Relaxed structures: Fd-3m Si(100) on Pnma Sr2Sn(001)

6 cells of Si(100) on 2 of Sr2Sn(001), with [001] along [010]; the film is strained by +3.0% and −1.5% in the plane and −0.5% along its normal. The learned potential PET-MAD placed the film on the substrate, for up to three pairs of terminations. DFT then relaxed up to 6 Å on each side of the interface, with the rest of the substrate held and the rest of the film rigid, and the same atoms of each slab alone.

The interface (H12Si102Sn20Sr40), relaxed in r2SCAN+rVV10:
174
Lattice="5.3505 0 0 0 16.7763 0 0 0 61.44" pbc="T T F"
Sr 4.013 3.938 6.683
Sr 4.013 12.326 6.683
Sn 1.337 2.15 7.424
Sr 1.33 7.216 7.397
Sn 1.337 10.538 7.424
Sr 1.33 15.604 7.397
Sr 4.01 1.193 9.097
Sr 4.01 9.581 9.097
Sn 4.008 6.256 9.315
Sn 4.008 14.644 9.315
Sr 1.336 4.05 10.169
Sr 1.336 12.438 10.169
Sr 1.338 8.209 11.536
Sr 1.338 16.598 11.536
Sn 4.013 2.107 12.283
Sn 4.013 10.495 12.283
Sr 4.013 5.503 12.617
Sr 4.013 13.891 12.617
Sr 1.338 2.885 14.103
Sr 1.338 11.273 14.103
Sn 1.338 6.281 14.437
Sn 1.338 14.669 14.437
Sr 4.013 0.179 15.184
Sr 4.013 8.567 15.184
Sr 4.013 4.373 16.574
Sr 4.013 12.761 16.574
Sn 1.338 2.087 17.321
Sn 1.338 10.475 17.321
Sr 1.338 7.079 17.656
Sr 1.338 15.467 17.656
Sr 4.013 1.309 19.142
Sr 4.013 9.697 19.142
Sn 4.013 6.301 19.476
Sn 4.013 14.689 19.476
Sr 1.338 4.015 20.223
Sr 1.338 12.403 20.223
Sr 1.338 8.209 21.613
Sr 1.338 16.598 21.613
Sn 4.013 2.107 22.36
Sn 4.013 10.495 22.36
Sr 4.013 5.503 22.695
Sr 4.013 13.891 22.695
Sr 1.338 2.885 24.18
Sr 1.338 11.273 24.18
Sn 1.338 6.281 24.515
Sn 1.338 14.669 24.515
Sr 4.013 0.179 25.262
Sr 4.013 8.567 25.262
Sr 4.019 12.585 26.5
Sr 4.049 4.261 26.687
Sn 1.205 10.239 27.307
Sn 1.455 2.143 27.395
Sr 1.409 15.592 27.754
Sr 1.244 6.994 27.872
Sr 4.14 0.997 29.259
Sn 4.047 14.348 29.278
Sr 3.797 9.754 29.51
Sn 3.97 6.131 29.729
Sr 1.313 12.602 29.708
Sr 1.404 3.48 30.669
Si 2.478 0.354 31.838
Si 4.205 13.438 31.845
Si 4.238 2.156 32.026
Si 4.391 7.674 31.956
Si 2.667 11.48 32.004
Si 2.752 5.963 32.088
Si 0.782 12.475 33.103
Si 3.399 15.31 33.136
Si 0.762 1.252 33.224
Si 0.838 6.833 33.186
Si 3.502 9.637 33.175
Si 3.494 4.008 33.274
Si 2.103 8.299 34.549
Si 4.881 11.019 34.508
Si 2.055 13.918 34.505
Si 4.814 16.579 34.547
Si 2.04 2.701 34.594
Si 4.887 5.408 34.576
Si 3.455 12.459 35.823
Si 3.466 1.263 35.861
Si 3.481 6.858 35.859
Si 0.804 9.669 35.938
Si 0.784 15.249 35.944
Si 0.794 4.064 35.987
Si 4.805 2.669 37.256
Si 2.13 5.465 37.256
Si 4.805 8.261 37.256
Si 2.13 11.058 37.256
Si 4.805 13.854 37.256
Si 2.13 16.65 37.256
Si 0.792 1.271 38.607
Si 3.467 4.067 38.607
Si 0.792 6.864 38.607
Si 3.467 9.659 38.607
Si 0.792 12.456 38.607
Si 3.467 15.252 38.607
Si 2.13 2.669 39.957
Si 4.805 5.465 39.957
Si 2.13 8.261 39.957
Si 4.805 11.058 39.957
Si 2.13 13.854 39.957
Si 4.805 16.65 39.957
Si 3.467 1.271 41.308
Si 0.792 4.067 41.308
Si 3.467 6.864 41.308
Si 0.792 9.659 41.308
Si 3.467 12.456 41.308
Si 0.792 15.252 41.308
Si 4.805 2.669 42.658
Si 2.13 5.465 42.658
Si 4.805 8.261 42.658
Si 2.13 11.058 42.658
Si 4.805 13.854 42.658
Si 2.13 16.65 42.658
Si 0.792 1.271 44.009
Si 3.467 4.067 44.009
Si 0.792 6.864 44.009
Si 3.467 9.659 44.009
Si 0.792 12.456 44.009
Si 3.467 15.252 44.009
Si 2.13 2.669 45.36
Si 4.805 5.465 45.36
Si 2.13 8.261 45.36
Si 4.805 11.058 45.36
Si 2.13 13.854 45.36
Si 4.805 16.65 45.36
Si 3.467 1.271 46.71
Si 0.792 4.067 46.71
Si 3.467 6.864 46.71
Si 0.792 9.659 46.71
Si 3.467 12.456 46.71
Si 0.792 15.252 46.71
Si 4.805 2.669 48.061
Si 2.13 5.465 48.061
Si 4.805 8.261 48.061
Si 2.13 11.058 48.061
Si 4.805 13.854 48.061
Si 2.13 16.65 48.061
Si 0.794 1.274 49.408
Si 3.47 4.07 49.408
Si 0.794 6.866 49.408
Si 3.47 9.662 49.408
Si 0.794 12.458 49.408
Si 3.47 15.254 49.408
Si 2.148 2.658 50.757
Si 4.823 5.454 50.757
Si 2.148 8.25 50.757
Si 4.823 11.046 50.757
Si 2.148 13.842 50.757
Si 4.823 16.638 50.757
Si 3.487 1.258 52.106
Si 0.811 4.054 52.106
Si 3.487 6.85 52.106
Si 0.811 9.646 52.106
Si 3.487 12.442 52.106
Si 0.811 15.238 52.106
Si 1.92 0.078 53.391
Si 4.595 2.874 53.391
Si 1.92 5.67 53.391
Si 4.595 8.466 53.391
Si 1.92 11.262 53.391
Si 4.595 14.058 53.391
H 0.85 1.075 53.642
H 3.525 3.871 53.642
H 0.85 6.667 53.642
H 3.525 9.463 53.642
H 0.85 12.259 53.642
H 3.525 15.055 53.642
H 5.04 2.485 54.752
H 2.365 5.281 54.752
H 5.04 8.078 54.752
H 2.365 10.874 54.752
H 5.04 13.67 54.752
H 2.365 16.466 54.752

The strained slab of Fd-3m Si(100) alone (H12Si102), relaxed in r2SCAN+rVV10:
114
Lattice="5.3505 0 0 0 16.7763 0 0 0 35.84" pbc="T T F"
Si 2.538 0.37 6.28
Si 2.542 5.964 6.288
Si 2.538 11.556 6.283
Si 4.074 1.988 6.902
Si 4.076 7.584 6.902
Si 4.073 13.175 6.901
Si 3.393 4.144 7.589
Si 3.39 9.738 7.588
Si 3.39 15.33 7.589
Si 0.815 1.227 7.655
Si 0.815 6.82 7.656
Si 0.813 12.412 7.655
Si 2.067 2.713 9.006
Si 4.855 5.365 9.014
Si 2.067 8.307 9.006
Si 4.853 10.958 9.014
Si 2.065 13.898 9.005
Si 4.854 16.55 9.013
Si 3.469 1.249 10.316
Si 3.469 6.842 10.316
Si 3.468 12.435 10.316
Si 0.796 4.05 10.443
Si 0.795 9.643 10.443
Si 0.796 15.235 10.443
Si 4.8 2.656 11.734
Si 2.124 5.452 11.734
Si 4.8 8.248 11.734
Si 2.124 11.044 11.734
Si 4.8 13.84 11.734
Si 2.124 16.636 11.734
Si 0.787 1.258 13.085
Si 3.462 4.054 13.085
Si 0.787 6.85 13.085
Si 3.462 9.646 13.085
Si 0.787 12.442 13.085
Si 3.462 15.238 13.085
Si 2.124 2.656 14.436
Si 4.8 5.452 14.436
Si 2.124 8.248 14.436
Si 4.8 11.044 14.436
Si 2.124 13.84 14.436
Si 4.8 16.636 14.436
Si 3.462 1.258 15.786
Si 0.787 4.054 15.786
Si 3.462 6.85 15.786
Si 0.787 9.646 15.786
Si 3.462 12.442 15.786
Si 0.787 15.238 15.786
Si 4.8 2.656 17.137
Si 2.124 5.452 17.137
Si 4.8 8.248 17.137
Si 2.124 11.044 17.137
Si 4.8 13.84 17.137
Si 2.124 16.636 17.137
Si 0.787 1.258 18.487
Si 3.462 4.054 18.487
Si 0.787 6.85 18.487
Si 3.462 9.646 18.487
Si 0.787 12.442 18.487
Si 3.462 15.238 18.487
Si 2.124 2.656 19.838
Si 4.8 5.452 19.838
Si 2.124 8.248 19.838
Si 4.8 11.044 19.838
Si 2.124 13.84 19.838
Si 4.8 16.636 19.838
Si 3.462 1.258 21.189
Si 0.787 4.054 21.189
Si 3.462 6.85 21.189
Si 0.787 9.646 21.189
Si 3.462 12.442 21.189
Si 0.787 15.238 21.189
Si 4.8 2.656 22.539
Si 2.124 5.452 22.539
Si 4.8 8.248 22.539
Si 2.124 11.044 22.539
Si 4.8 13.84 22.539
Si 2.124 16.636 22.539
Si 0.789 1.26 23.886
Si 3.465 4.056 23.886
Si 0.789 6.852 23.886
Si 3.465 9.648 23.886
Si 0.789 12.444 23.886
Si 3.465 15.24 23.886
Si 2.143 2.645 25.235
Si 4.818 5.441 25.235
Si 2.143 8.237 25.235
Si 4.818 11.033 25.235
Si 2.143 13.829 25.235
Si 4.818 16.625 25.235
Si 3.482 1.244 26.584
Si 0.806 4.04 26.584
Si 3.482 6.836 26.584
Si 0.806 9.632 26.584
Si 3.482 12.428 26.584
Si 0.806 15.224 26.584
Si 1.915 0.065 27.87
Si 4.59 2.861 27.87
Si 1.915 5.657 27.87
Si 4.59 8.453 27.87
Si 1.915 11.249 27.87
Si 4.59 14.045 27.87
H 0.845 1.061 28.12
H 3.52 3.857 28.12
H 0.845 6.653 28.12
H 3.52 9.449 28.12
H 0.845 12.245 28.12
H 3.52 15.041 28.12
H 5.035 2.472 29.231
H 2.36 5.268 29.231
H 5.035 8.064 29.231
H 2.36 10.86 29.231
H 5.035 13.656 29.231
H 2.36 16.452 29.231
